Relaxed structures from a DFT study of Y in place of Hf paired with a vacancy of O at the 180° domain wall on (100) in polar orthorhombic (Pca21) HfO2

They can include metastable forms and reference structures, such as a clean host or a free molecule. Learned potentials proposed many of the starting structures, and made any amorphous part.

The defect with the wall at one place (Hf63O127Y, charge +1), relaxed in r2SCAN+rVV10:
191
Lattice="5.0433 5.0175 0 -5.0433 5.0175 0 -0.0796 -0.0986 41.7542" pbc="T T T"
Hf 0.094 4.918 0.184
Hf 0.094 9.935 0.183
O -2.807 5.763 0.608
O 2.235 5.763 0.608
O -1.244 3.396 1.254
O -1.244 8.414 1.254
O 1.274 3.579 1.362
O 1.274 8.597 1.362
O -0.486 0.778 1.942
O -0.486 5.795 1.943
Hf -2.414 4.874 2.446
Hf 2.629 4.874 2.446
Hf 0.061 2.551 2.786
Hf 0.061 7.569 2.786
O -3.093 6.611 3.239
O 1.95 6.611 3.239
O -1.179 3.928 3.851
O 3.864 3.928 3.851
O -3.707 3.911 3.976
O 1.337 3.911 3.976
O -0.602 1.57 4.526
O -0.602 6.587 4.527
Hf -2.449 2.545 5.043
Hf -2.449 7.563 5.044
Hf 0.076 4.873 5.391
Hf 0.076 9.89 5.391
O -3.124 5.847 5.88
O 1.919 5.847 5.88
O -1.189 3.498 6.443
O -1.189 8.516 6.443
O 1.331 3.501 6.59
O 1.331 8.519 6.59
O -0.605 0.829 7.146
O -0.605 5.847 7.146
Hf -2.451 4.872 7.652
Hf 2.593 4.872 7.652
Hf 0.072 2.543 7.997
Hf 0.072 7.56 7.997
O -3.125 6.588 8.497
O 1.918 6.588 8.497
O -1.193 3.912 9.053
O 3.85 3.912 9.053
O -3.716 3.917 9.193
O 1.327 3.917 9.194
O -0.596 1.575 9.778
O -0.596 6.593 9.778
Hf -2.455 2.543 10.26
Hf -2.455 7.56 10.26
Hf 0.073 4.867 10.602
Hf 0.073 9.884 10.602
O -3.102 5.818 11.089
O 1.942 5.818 11.089
O -1.206 3.519 11.67
O -1.206 8.537 11.669
O 1.314 3.474 11.777
O 1.314 8.491 11.776
O -0.511 0.78 12.445
O -0.51 5.797 12.444
Hf -2.466 4.88 12.858
Hf 2.577 4.88 12.859
Hf 0.089 2.559 13.189
Hf 0.088 7.576 13.189
O -2.835 6.723 13.589
O 2.208 6.722 13.589
O -1.307 3.783 14.336
O 3.736 3.784 14.335
O -3.828 4.12 14.331
O 1.216 4.12 14.334
O 0.223 1.707 15.079
O 0.222 6.723 15.078
Hf 2.336 2.559 15.457
Hf 2.337 7.577 15.457
Hf -0.147 4.88 15.787
Hf 4.897 4.88 15.786
O -2.104 5.8 16.226
O 2.941 5.801 16.228
O 1.116 3.474 16.892
O 1.116 8.494 16.883
O -1.407 3.518 17.004
O -1.407 8.534 16.997
O 0.488 0.8 17.582
O 0.489 5.815 17.58
Hf -2.687 4.868 18.043
Hf 2.358 4.867 18.043
Hf -0.157 2.542 18.389
Hf -0.157 7.56 18.383
O -2.015 6.589 18.894
O 3.031 6.586 18.896
O -3.939 3.908 19.458
O 1.106 3.912 19.483
O -1.419 3.909 19.624
O 3.626 3.918 19.607
O 0.518 1.571 20.181
O 0.513 6.574 20.172
Hf 2.365 2.535 20.647
Hf 2.355 7.555 20.648
Hf -0.156 4.857 21.001
Hf 4.883 4.872 20.991
O -1.996 5.844 21.528
O 3.044 5.858 21.543
O 1.091 8.524 22.033
O 1.107 3.485 22.109
O -1.422 8.499 22.188
O -1.423 3.483 22.254
O 0.493 0.82 22.831
O 0.533 5.832 22.791
Hf -2.69 4.854 23.256
Hf 2.372 4.868 23.25
Hf -0.185 7.531 23.568
Hf -0.148 2.566 23.653
O -1.996 6.511 24.177
O 3.094 6.524 24.253
O -3.914 3.809 24.591
O 3.553 3.823 24.721
O 1.096 4.014 24.75
O -1.432 3.912 24.886
O 0.556 1.721 25.46
O 0.449 6.645 25.48
Hf 2.373 2.531 25.889
Hf 2.315 7.593 25.904
Y 4.79 4.879 26.053
Hf -0.155 4.874 26.233
O -2.098 5.84 26.831
O 2.964 5.934 26.878
O 1.101 3.431 27.424
O 1.123 8.718 27.418
O -1.387 3.507 27.494
O -1.445 8.524 27.491
O 0.485 5.827 28.052
Hf 2.377 4.895 28.537
Hf -2.527 4.815 28.59
Hf -0.136 7.598 28.849
Hf -0.152 2.73 28.988
O -1.957 6.588 29.39
O 3.149 6.594 29.42
O -3.874 3.937 29.938
O 1.143 3.972 30.023
O -1.344 3.939 30.111
O 3.674 3.917 30.084
O 0.637 1.47 30.393
O 0.567 6.619 30.637
Hf -2.659 2.523 31.191
Hf 2.436 2.552 31.154
Hf -0.103 9.885 31.496
Hf -0.083 4.93 31.574
O -1.935 5.865 32.004
O 3.106 5.853 32
O 1.153 3.489 32.551
O 1.146 8.53 32.557
O -1.372 3.52 32.697
O -1.358 8.528 32.689
O 0.587 0.878 33.172
O 0.606 5.875 33.258
Hf -2.633 4.883 33.784
Hf 2.431 4.865 33.796
Hf -0.114 2.552 34.127
Hf -0.114 7.575 34.143
O -1.949 6.595 34.608
O 3.098 6.586 34.609
O -3.901 3.934 35.156
O 1.147 3.926 35.159
O -1.375 3.922 35.306
O 3.671 3.92 35.311
O 0.571 1.561 35.844
O 0.565 6.593 35.867
Hf -2.638 2.554 36.396
Hf 2.402 2.551 36.398
Hf -0.119 4.883 36.744
Hf 4.926 4.886 36.75
O -1.966 5.851 37.221
O 3.08 5.854 37.222
O 1.137 3.509 37.772
O 1.14 8.529 37.773
O -1.387 3.5 37.901
O -1.388 8.518 37.902
O 0.527 0.821 38.503
O 0.524 5.833 38.507
Hf -2.626 4.87 39.005
Hf 2.415 4.87 39.005
Hf -0.159 2.551 39.343
Hf -0.159 7.566 39.342
O -2.092 6.653 39.804
O 2.951 6.653 39.805
O -3.839 3.838 40.39
O 1.204 3.838 40.39
O -1.318 4.033 40.495
O 3.725 4.033 40.495
O 0.223 1.653 41.142
O 0.223 6.671 41.143
Hf -2.663 2.5 41.607
Hf 2.381 2.5 41.607

The defect with the wall at one place (Hf63O127Y, charge +1), relaxed in r2SCAN+rVV10:
191
Lattice="5.0433 5.0175 0 -5.0433 5.0175 0 -0.0796 -0.0986 41.7542" pbc="T T T"
Hf -4.941 4.923 0.153
Hf 0.103 4.923 0.153
O -2.786 5.772 0.601
O 2.258 5.772 0.601
O -1.234 3.397 1.247
O -1.234 8.415 1.246
O 1.286 3.588 1.354
O 1.286 8.606 1.353
O -0.465 0.778 1.938
O -0.465 5.796 1.938
Hf -2.394 4.878 2.416
Hf 2.649 4.878 2.416
Hf 0.078 2.556 2.755
Hf 0.078 7.573 2.755
O -3.073 6.612 3.236
O 1.97 6.613 3.236
O -1.158 3.93 3.841
O 3.886 3.93 3.839
O -3.684 3.916 3.968
O 1.359 3.915 3.97
O -0.579 1.575 4.521
O -0.579 6.591 4.52
Hf -2.423 2.548 5.013
Hf -2.423 7.565 5.013
Hf 0.101 4.876 5.361
Hf 0.101 9.894 5.359
O -3.102 5.856 5.88
O 1.942 5.856 5.878
O -1.161 3.503 6.436
O -1.16 8.524 6.427
O 1.362 3.506 6.59
O 1.362 8.523 6.583
O -0.58 0.837 7.136
O -0.582 5.852 7.134
Hf -2.419 4.877 7.623
Hf 2.627 4.878 7.623
Hf 0.101 2.546 7.969
Hf 0.1 7.563 7.964
O -3.106 6.581 8.503
O 1.94 6.583 8.501
O 3.887 3.91 9.028
O -1.159 3.914 9.052
O -3.679 3.925 9.191
O 1.365 3.916 9.208
O -0.578 6.574 9.748
O -0.583 1.571 9.757
Hf -2.421 2.541 10.23
Hf -2.412 7.562 10.232
Hf -4.935 4.88 10.572
Hf 0.103 4.865 10.583
O -3.103 5.868 11.133
O 1.935 5.854 11.119
O -1.142 8.534 11.611
O -1.158 3.495 11.688
O 1.371 3.49 11.838
O 1.37 8.506 11.772
O -0.55 0.83 12.412
O -0.59 5.842 12.371
Hf -2.424 4.875 12.835
Hf 2.637 4.861 12.84
Hf 0.096 2.572 13.236
Hf 0.133 7.536 13.151
O -3.149 6.528 13.839
O 1.942 6.517 13.763
O -1.182 8.831 14.172
O -3.605 3.828 14.305
O -1.148 4.019 14.332
O 1.38 3.918 14.47
O -0.61 1.725 15.043
O -0.503 6.65 15.063
Hf -2.425 2.536 15.474
Hf -2.368 7.598 15.488
Y -4.841 4.886 15.636
Hf 0.104 4.879 15.817
O 2.043 5.844 16.413
O -3.012 5.936 16.46
O -1.153 3.437 17.009
O -1.175 8.723 17.002
O 1.334 3.51 17.077
O 1.393 8.529 17.075
O -0.534 5.833 17.64
Hf -2.428 4.9 18.121
Hf 2.475 4.819 18.172
Hf 0.087 7.605 18.434
Hf 0.1 2.736 18.573
O -3.195 6.603 19.001
O 1.916 6.597 18.971
O 3.824 3.945 19.522
O -1.194 3.978 19.608
O -3.725 3.924 19.665
O 1.292 3.948 19.691
O -0.676 1.482 19.993
O -0.608 6.628 20.23
Hf -2.486 2.558 20.738
Hf -2.435 7.547 20.773
Hf -4.986 4.871 21.083
Hf 0.037 4.934 21.16
O -3.141 5.85 21.578
O 1.897 5.862 21.583
O -1.202 3.492 22.137
O -1.196 8.534 22.142
O 1.321 3.519 22.269
O 1.308 8.529 22.264
O -0.614 0.867 22.783
O -0.63 5.864 22.869
Hf -2.476 4.866 23.379
Hf 2.587 4.883 23.366
Hf 0.072 2.558 23.71
Hf 0.072 7.581 23.726
O -3.107 6.62 24.164
O 1.94 6.628 24.166
O -1.205 3.909 24.747
O 3.842 3.916 24.743
O -3.731 3.946 24.86
O 1.316 3.948 24.854
O -0.509 1.615 25.501
O -0.507 6.643 25.522
Hf -2.459 2.543 25.974
Hf -2.464 7.56 25.972
Hf -4.945 4.867 26.309
Hf 0.105 4.865 26.302
O -2.835 5.718 26.668
O 2.221 5.715 26.666
O 1.223 3.305 27.412
O -1.295 3.642 27.408
O 1.224 8.324 27.414
O -1.297 8.655 27.409
O 0.223 0.706 28.157
O 0.236 5.721 28.155
Hf -2.685 4.867 28.572
Hf 2.361 4.869 28.573
Hf -0.133 2.549 28.905
Hf -0.132 7.562 28.903
O -2.086 6.647 29.297
O 2.954 6.651 29.298
O -3.91 3.956 29.971
O 1.135 3.956 29.971
O -1.389 3.908 30.075
O 3.654 3.907 30.076
O 0.509 1.609 30.654
O 0.508 6.626 30.655
Hf -2.666 2.562 31.16
Hf 2.379 2.562 31.16
Hf -0.136 4.886 31.503
Hf 4.906 4.885 31.503
O -1.994 5.851 31.964
O 3.049 5.851 31.963
O 1.128 3.508 32.555
O 1.127 8.526 32.554
O -1.394 3.517 32.693
O -1.394 8.535 32.693
O 0.54 0.84 33.245
O 0.54 5.858 33.246
Hf -2.656 4.884 33.765
Hf 2.388 4.884 33.765
Hf -0.133 2.555 34.11
Hf -0.133 7.572 34.11
O -1.978 6.599 34.596
O 3.066 6.599 34.596
O -3.912 3.928 35.157
O 1.131 3.928 35.157
O -1.39 3.928 35.303
O 3.653 3.928 35.303
O 0.546 1.579 35.862
O 0.546 6.597 35.862
Hf -2.652 2.555 36.371
Hf 2.391 2.555 36.371
Hf -0.127 4.883 36.718
Hf 4.916 4.883 36.718
O -1.973 5.856 37.215
O 3.07 5.856 37.215
O 1.134 3.515 37.77
O 1.134 8.532 37.77
O -1.393 3.501 37.895
O -1.393 8.518 37.895
O 0.522 0.817 38.503
O 0.522 5.835 38.503
Hf -2.629 4.876 38.975
Hf 2.414 4.875 38.975
Hf -0.155 2.553 39.315
Hf -0.155 7.571 39.315
O -2.084 6.652 39.799
O 2.959 6.652 39.799
O -3.836 3.844 40.384
O 1.207 3.844 40.384
O -1.317 4.034 40.49
O 3.726 4.034 40.489
O 0.237 1.66 41.136
O 0.238 6.678 41.136
Hf -2.653 2.509 41.578
Hf 2.39 2.509 41.578

The defect with the wall at one place (Hf63O127Y, charge +1), relaxed in r2SCAN+rVV10:
191
Lattice="5.0433 5.0175 0 -5.0433 5.0175 0 -0.0796 -0.0986 41.7542" pbc="T T T"
Hf 0.087 4.916 0.17
Hf 0.087 9.933 0.17
O -2.81 5.762 0.605
O 2.234 5.762 0.605
O -1.252 3.391 1.252
O -1.252 8.409 1.252
O 1.266 3.578 1.359
O 1.266 8.596 1.359
O -0.489 0.772 1.942
O -0.489 5.79 1.942
Hf -2.419 4.871 2.432
Hf 2.624 4.871 2.432
Hf 0.054 2.549 2.772
Hf 0.054 7.566 2.772
O -3.099 6.607 3.238
O 1.944 6.607 3.238
O -1.185 3.923 3.848
O 3.858 3.923 3.848
O -3.712 3.909 3.974
O 1.331 3.909 3.974
O -0.607 1.567 4.526
O -0.607 6.585 4.526
Hf -2.455 2.54 5.029
Hf -2.455 7.558 5.029
Hf 0.069 4.868 5.377
Hf 0.069 9.886 5.377
O -3.131 5.845 5.879
O 1.912 5.845 5.879
O -1.196 3.495 6.44
O -1.196 8.513 6.44
O 1.325 3.496 6.587
O 1.325 8.514 6.586
O -0.611 0.824 7.145
O -0.611 5.842 7.145
Hf -2.457 4.869 7.638
Hf 2.586 4.869 7.638
Hf 0.064 2.54 7.983
Hf 0.064 7.558 7.982
O -3.133 6.583 8.496
O 1.909 6.583 8.496
O -1.201 3.906 9.051
O 3.842 3.906 9.05
O -3.724 3.915 9.188
O 1.32 3.913 9.191
O -0.603 1.572 9.777
O -0.604 6.59 9.777
Hf -2.462 2.537 10.246
Hf -2.462 7.555 10.245
Hf 0.065 4.862 10.589
Hf 0.064 9.878 10.587
O -3.112 5.815 11.088
O 1.935 5.814 11.086
O -1.213 3.514 11.67
O -1.215 8.535 11.666
O 1.306 3.47 11.777
O 1.305 8.483 11.769
O -0.52 0.778 12.446
O -0.518 5.79 12.44
Hf -2.474 4.876 12.841
Hf 2.568 4.878 12.846
Hf 0.083 2.554 13.177
Hf 0.073 7.573 13.175
O -2.835 6.721 13.583
O 2.194 6.716 13.589
O -1.314 3.777 14.338
O 3.73 3.79 14.329
O -3.838 4.119 14.315
O 1.21 4.116 14.343
O 0.23 1.711 15.085
O 0.204 6.708 15.073
Hf 2.327 2.554 15.445
Hf 2.323 7.581 15.439
Hf -0.158 4.867 15.78
Hf 4.89 4.883 15.772
O -2.118 5.791 16.223
O 2.938 5.817 16.239
O 1.094 8.5 16.841
O 1.114 3.464 16.92
O -1.418 3.504 17.022
O -1.419 8.522 16.956
O 0.449 0.794 17.628
O 0.488 5.806 17.586
Hf -2.701 4.852 18.028
Hf 2.361 4.872 18.021
Hf -0.188 7.539 18.338
Hf -0.154 2.57 18.426
O -2.023 6.529 18.919
O 3.066 6.543 18.998
O -3.914 3.815 19.373
O 3.552 3.828 19.49
O 1.099 4.021 19.532
O -1.433 3.918 19.655
O 0.542 1.73 20.237
O 0.433 6.655 20.253
Hf 2.367 2.535 20.656
Hf 2.311 7.598 20.673
Y 4.791 4.88 20.826
Hf -0.154 4.877 21.003
O -2.107 5.84 21.594
O 2.95 5.929 21.635
O 1.103 3.431 22.197
O 1.124 8.716 22.189
O -1.386 3.508 22.262
O -1.445 8.527 22.261
O 0.481 5.827 22.824
Hf 2.376 4.897 23.304
Hf -2.525 4.817 23.357
Hf -0.136 7.6 23.619
Hf -0.15 2.733 23.757
O -1.957 6.59 24.158
O 3.152 6.595 24.183
O -3.872 3.941 24.706
O 1.145 3.975 24.792
O -1.343 3.941 24.88
O 3.675 3.917 24.854
O 0.638 1.474 25.164
O 0.57 6.622 25.405
Hf 2.438 2.553 25.924
Hf 2.387 7.542 25.959
Hf -0.08 4.932 26.342
Hf -0.1 9.886 26.265
O -1.929 5.869 26.773
O 3.111 5.857 26.768
O 1.156 3.491 27.32
O 1.15 8.532 27.324
O -1.369 3.524 27.468
O -1.355 8.532 27.46
O 0.594 0.88 27.938
O 0.613 5.878 28.024
Hf -2.629 4.885 28.553
Hf 2.435 4.867 28.566
Hf -0.108 2.553 28.895
Hf -0.107 7.576 28.911
O -1.939 6.593 29.378
O 3.107 6.585 29.379
O -3.896 3.935 29.924
O 1.152 3.928 29.928
O -1.371 3.919 30.081
O 3.675 3.916 30.086
O 0.584 1.56 30.603
O 0.578 6.592 30.626
Hf 2.41 2.549 31.171
Hf -2.63 2.553 31.168
Hf -0.114 4.886 31.51
Hf -0.112 9.905 31.516
O -1.952 5.857 31.992
O 3.094 5.86 31.993
O 1.143 3.506 32.538
O 1.145 8.526 32.539
O -1.376 3.513 32.696
O -1.376 8.531 32.697
O 0.571 0.849 33.235
O 0.568 5.861 33.239
Hf -2.638 4.877 33.78
Hf 2.404 4.877 33.779
Hf -0.123 2.548 34.122
Hf -0.123 7.563 34.121
O -1.962 6.591 34.605
O 3.082 6.591 34.605
O -3.907 3.92 35.153
O 1.137 3.92 35.154
O -1.384 3.92 35.308
O 3.659 3.92 35.307
O 0.555 1.568 35.86
O 0.555 6.586 35.861
Hf -2.649 2.55 36.386
Hf 2.394 2.55 36.386
Hf -0.127 4.879 36.733
Hf 4.916 4.879 36.733
O -1.974 5.85 37.22
O 3.069 5.85 37.22
O 1.13 3.509 37.77
O 1.13 8.526 37.77
O -1.396 3.496 37.9
O -1.396 8.514 37.9
O 0.516 0.813 38.506
O 0.516 5.83 38.506
Hf -2.636 4.868 38.991
Hf 2.408 4.868 38.991
Hf -0.166 2.546 39.33
Hf -0.166 7.564 39.33
O -2.098 6.648 39.803
O 2.946 6.648 39.803
O -3.848 3.836 40.388
O 1.196 3.836 40.388
O -1.328 4.029 40.494
O 3.716 4.029 40.494
O 0.219 1.653 41.141
O 0.219 6.67 41.141
Hf -2.669 2.499 41.593
Hf 2.374 2.499 41.593

The defect with the wall at one place (Hf63O127Y, charge +1), relaxed in r2SCAN+rVV10:
191
Lattice="5.0433 5.0175 0 -5.0433 5.0175 0 -0.0796 -0.0986 41.7542" pbc="T T T"
Hf 0.088 4.917 0.171
Hf 0.088 9.934 0.171
O -2.809 5.763 0.606
O 2.235 5.763 0.606
O -1.251 3.393 1.252
O -1.251 8.41 1.252
O 1.267 3.58 1.36
O 1.267 8.597 1.36
O -0.489 0.774 1.942
O -0.489 5.792 1.942
Hf -2.418 4.873 2.433
Hf 2.625 4.873 2.433
Hf 0.055 2.55 2.772
Hf 0.055 7.568 2.772
O -3.098 6.608 3.238
O 1.945 6.608 3.238
O -1.184 3.925 3.847
O 3.86 3.925 3.847
O -3.711 3.91 3.974
O 1.332 3.91 3.975
O -0.608 1.569 4.524
O -0.608 6.587 4.524
Hf -2.453 2.543 5.029
Hf -2.453 7.56 5.03
Hf 0.07 4.871 5.376
Hf 0.07 9.889 5.376
O -3.133 5.849 5.88
O 1.911 5.849 5.88
O -1.194 3.499 6.439
O -1.194 8.516 6.439
O 1.327 3.502 6.59
O 1.327 8.519 6.59
O -0.615 0.83 7.139
O -0.615 5.847 7.138
Hf -2.455 4.873 7.639
Hf 2.588 4.873 7.639
Hf 0.063 2.542 7.982
Hf 0.063 7.56 7.981
O -3.14 6.581 8.5
O 1.902 6.581 8.501
O -1.199 3.911 9.049
O 3.844 3.91 9.048
O -3.721 3.915 9.198
O 1.322 3.914 9.201
O -0.617 1.566 9.758
O -0.618 6.583 9.758
Hf -2.462 2.539 10.247
Hf -2.462 7.555 10.246
Hf 0.062 4.87 10.592
Hf 0.06 9.885 10.588
O -3.141 5.843 11.111
O 1.907 5.842 11.113
O -1.204 3.502 11.663
O -1.204 8.52 11.66
O 1.318 3.495 11.807
O 1.315 8.506 11.799
O -0.609 0.818 12.391
O -0.607 5.835 12.39
Hf -2.467 4.869 12.852
Hf 2.581 4.867 12.855
Hf 0.064 2.543 13.196
Hf 0.059 7.564 13.197
O -3.109 6.611 13.694
O 1.922 6.604 13.705
O -1.215 3.892 14.284
O 3.827 3.883 14.277
O -3.745 3.945 14.374
O 1.307 3.932 14.4
O -0.512 1.619 15.056
O -0.537 6.609 15.064
Hf -2.475 2.534 15.443
Hf -2.483 7.535 15.457
Hf 0.083 4.841 15.789
Hf 0.067 9.869 15.79
O -2.888 5.702 16.204
O 2.22 5.712 16.204
O 1.194 8.29 16.899
O -1.316 8.623 16.916
O 1.214 3.284 16.983
O -1.315 3.617 16.96
O 0.175 0.681 17.738
O 0.235 5.678 17.703
Hf -2.717 4.819 18.044
Hf 2.333 4.853 18.052
Hf -0.149 2.549 18.432
Hf -0.17 7.521 18.351
O -2.124 6.552 18.867
O 2.954 6.592 18.943
O -3.907 3.833 19.402
O 3.561 3.8 19.487
O 1.118 4.029 19.567
O -1.419 3.902 19.65
O 0.497 1.751 20.264
O 0.395 6.675 20.275
Hf 2.357 2.529 20.655
Hf 2.306 7.604 20.68
Y 4.787 4.87 20.824
Hf -0.156 4.874 21.006
O -2.125 5.826 21.579
O 2.92 5.91 21.608
O 1.103 3.425 22.207
O 1.119 8.712 22.198
O -1.389 3.503 22.261
O -1.448 8.523 22.26
O 0.467 5.818 22.831
Hf 2.371 4.892 23.301
Hf -2.528 4.814 23.357
Hf -0.14 7.598 23.62
Hf -0.15 2.732 23.759
O -1.966 6.589 24.154
O 3.148 6.593 24.173
O -3.873 3.941 24.709
O 1.145 3.975 24.796
O -1.345 3.939 24.881
O 3.674 3.914 24.854
O 0.632 1.475 25.17
O 0.566 6.622 25.407
Hf 2.436 2.552 25.924
Hf 2.385 7.54 25.957
Hf -0.081 4.93 26.343
Hf -0.101 9.883 26.266
O -1.932 5.866 26.773
O 3.107 5.854 26.767
O 1.155 3.488 27.322
O 1.15 8.528 27.326
O -1.37 3.521 27.469
O -1.356 8.53 27.461
O 0.591 0.876 27.941
O 0.611 5.875 28.025
Hf -2.631 4.883 28.554
Hf 2.434 4.865 28.566
Hf -0.108 2.551 28.896
Hf -0.108 7.574 28.912
O -1.94 6.592 29.379
O 3.106 6.583 29.38
O -3.897 3.934 29.925
O 1.151 3.927 29.929
O -1.372 3.917 30.082
O 3.674 3.915 30.087
O 0.583 1.558 30.605
O 0.577 6.59 30.627
Hf 2.409 2.548 31.172
Hf -2.63 2.551 31.169
Hf -0.114 4.885 31.511
Hf -0.112 9.904 31.517
O -1.952 5.855 31.994
O 3.094 5.858 31.994
O 1.142 3.505 32.54
O 1.145 8.525 32.541
O -1.376 3.512 32.698
O -1.377 8.53 32.699
O 0.571 0.848 33.236
O 0.568 5.86 33.24
Hf -2.638 4.876 33.781
Hf 2.404 4.877 33.781
Hf -0.124 2.547 34.124
Hf -0.123 7.562 34.123
O -1.962 6.59 34.607
O 3.082 6.59 34.607
O -3.907 3.92 35.155
O 1.137 3.919 35.156
O -1.384 3.919 35.309
O 3.659 3.919 35.309
O 0.555 1.567 35.862
O 0.555 6.585 35.863
Hf -2.649 2.55 36.388
Hf 2.394 2.55 36.387
Hf -0.127 4.879 36.735
Hf 4.916 4.879 36.734
O -1.973 5.85 37.222
O 3.07 5.849 37.222
O 1.13 3.509 37.772
O 1.13 8.526 37.772
O -1.396 3.496 37.902
O -1.396 8.514 37.902
O 0.517 0.813 38.507
O 0.517 5.831 38.507
Hf -2.635 4.868 38.993
Hf 2.408 4.868 38.993
Hf -0.165 2.546 39.331
Hf -0.165 7.564 39.331
O -2.097 6.649 39.804
O 2.946 6.649 39.804
O -3.847 3.837 40.389
O 1.196 3.837 40.389
O -1.327 4.029 40.495
O 3.716 4.029 40.495
O 0.22 1.653 41.142
O 0.22 6.671 41.142
Hf -2.669 2.5 41.594
Hf 2.375 2.5 41.594

The defect with the wall at one place (Hf63O127Y, charge +1), relaxed in r2SCAN+rVV10:
191
Lattice="5.0433 5.0175 0 -5.0433 5.0175 0 -0.0796 -0.0986 41.7542" pbc="T T T"
Hf 0.089 4.917 0.17
Hf 0.089 9.935 0.17
O -2.809 5.762 0.606
O 2.234 5.762 0.606
O -1.251 3.39 1.252
O -1.251 8.408 1.252
O 1.267 3.579 1.36
O 1.267 8.596 1.36
O -0.489 0.772 1.941
O -0.489 5.789 1.941
Hf -2.417 4.869 2.432
Hf 2.626 4.869 2.432
Hf 0.055 2.547 2.772
Hf 0.055 7.565 2.772
O -3.099 6.604 3.238
O 1.945 6.604 3.238
O -1.184 3.921 3.847
O 3.86 3.921 3.847
O -3.71 3.905 3.975
O 1.333 3.905 3.976
O -0.608 1.564 4.524
O -0.608 6.581 4.524
Hf -2.453 2.537 5.03
Hf -2.453 7.554 5.03
Hf 0.07 4.865 5.377
Hf 0.07 9.883 5.376
O -3.133 5.844 5.882
O 1.91 5.844 5.882
O -1.194 3.491 6.439
O -1.194 8.509 6.439
O 1.327 3.495 6.593
O 1.328 8.512 6.592
O -0.617 0.823 7.138
O -0.617 5.84 7.138
Hf -2.455 4.864 7.64
Hf 2.588 4.864 7.641
Hf 0.063 2.534 7.983
Hf 0.063 7.551 7.982
O -3.144 6.569 8.503
O 1.899 6.569 8.504
O -1.2 3.9 9.05
O 3.844 3.9 9.048
O -3.721 3.903 9.205
O 1.323 3.902 9.207
O -0.623 1.553 9.754
O -0.623 6.57 9.753
Hf -2.462 2.526 10.25
Hf -2.462 7.544 10.249
Hf 0.058 4.858 10.591
Hf 0.058 9.876 10.591
O -3.148 5.837 11.119
O 1.897 5.836 11.12
O -1.204 3.489 11.664
O -1.204 8.508 11.659
O 1.316 3.484 11.82
O 1.316 8.499 11.814
O -0.624 0.816 12.377
O -0.625 5.831 12.373
Hf -2.467 4.859 12.856
Hf 2.577 4.857 12.858
Hf 0.058 2.528 13.203
Hf 0.054 7.543 13.199
O -3.145 6.572 13.727
O 1.898 6.566 13.732
O -1.209 3.889 14.282
O 3.835 3.887 14.269
O -3.733 3.908 14.407
O 1.312 3.903 14.433
O -0.614 1.556 15.02
O -0.613 6.567 15.009
Hf -2.471 2.524 15.459
Hf -2.469 7.542 15.469
Hf 0.052 4.838 15.82
Hf 0.064 9.864 15.8
O -3.118 5.803 16.308
O 1.915 5.811 16.336
O -1.221 3.491 16.91
O -1.214 8.531 16.868
O 1.291 3.448 17.035
O 1.303 8.455 16.965
O -0.497 0.738 17.737
O -0.543 5.781 17.685
Hf -2.497 4.86 18.052
Hf 2.568 4.861 18.061
Hf 0.049 2.548 18.449
Hf 0.086 7.553 18.372
O -2.98 6.646 18.861
O 2.291 6.692 18.88
O 3.657 3.634 19.456
O -3.812 4.016 19.465
O -1.321 3.865 19.596
O 1.219 4.163 19.597
O 0.208 6.753 20.346
O 0.18 1.892 20.455
Hf 2.271 2.544 20.692
Hf -2.72 2.624 20.693
Y 4.806 4.851 20.851
Hf -0.116 4.897 21.002
O -2.255 5.816 21.547
O 2.805 5.87 21.54
O 1.123 3.45 22.235
O 1.129 8.666 22.215
O -1.377 3.55 22.254
O -1.445 8.557 22.276
O 0.417 5.805 22.859
Hf 2.36 4.912 23.304
Hf -2.535 4.828 23.357
Hf -0.148 7.607 23.624
Hf -0.151 2.755 23.754
O -1.986 6.607 24.145
O 3.146 6.618 24.139
O -3.878 3.964 24.709
O 1.144 3.993 24.803
O 3.67 3.926 24.861
O -1.348 3.953 24.883
O 0.617 1.498 25.174
O 0.569 6.638 25.409
Hf 2.429 2.567 25.925
Hf -2.659 2.542 25.955
Hf -0.082 4.945 26.343
Hf -0.104 9.899 26.264
O -1.933 5.881 26.771
O 3.103 5.871 26.758
O 1.153 3.502 27.325
O 1.151 8.541 27.323
O -1.37 3.536 27.469
O -1.358 8.547 27.464
O 0.59 0.888 27.941
O 0.609 5.888 28.026
Hf -2.632 4.896 28.553
Hf 2.432 4.879 28.566
Hf -0.109 2.565 28.895
Hf -0.11 7.588 28.911
O -1.941 6.604 29.378
O 3.106 6.595 29.378
O -3.897 3.945 29.924
O 1.152 3.939 29.929
O -1.372 3.929 30.082
O 3.674 3.927 30.087
O 0.583 1.57 30.604
O 0.576 6.602 30.627
Hf -2.631 2.562 31.168
Hf 2.409 2.559 31.171
Hf -0.114 4.896 31.51
Hf 4.931 4.897 31.516
O -1.952 5.865 31.993
O 3.094 5.869 31.993
O 1.142 3.515 32.539
O 1.145 8.535 32.539
O -1.376 3.521 32.697
O -1.376 8.539 32.698
O 0.572 0.857 33.235
O 0.569 5.869 33.239
Hf -2.637 4.883 33.78
Hf 2.404 4.885 33.779
Hf -0.123 2.555 34.122
Hf -0.123 7.571 34.121
O -1.96 6.598 34.606
O 3.083 6.598 34.606
O -3.906 3.926 35.153
O 1.138 3.926 35.154
O -1.383 3.926 35.308
O 3.66 3.926 35.308
O 0.556 1.573 35.861
O 0.556 6.592 35.861
Hf -2.648 2.555 36.386
Hf 2.395 2.555 36.386
Hf -0.126 4.885 36.733
Hf 4.917 4.884 36.733
O -1.972 5.854 37.221
O 3.071 5.854 37.221
O 1.131 3.513 37.771
O 1.131 8.53 37.771
O -1.395 3.5 37.9
O -1.395 8.518 37.9
O 0.518 0.817 38.506
O 0.519 5.834 38.506
Hf -2.634 4.871 38.991
Hf 2.409 4.871 38.992
Hf -0.164 2.549 39.33
Hf -0.164 7.567 39.33
O -2.095 6.65 39.804
O 2.948 6.65 39.804
O -3.846 3.838 40.388
O 1.198 3.838 40.388
O -1.326 4.031 40.494
O 3.717 4.031 40.494
O 0.222 1.654 41.141
O 0.222 6.671 41.141
Hf -2.669 2.5 41.594
Hf 2.374 2.5 41.594
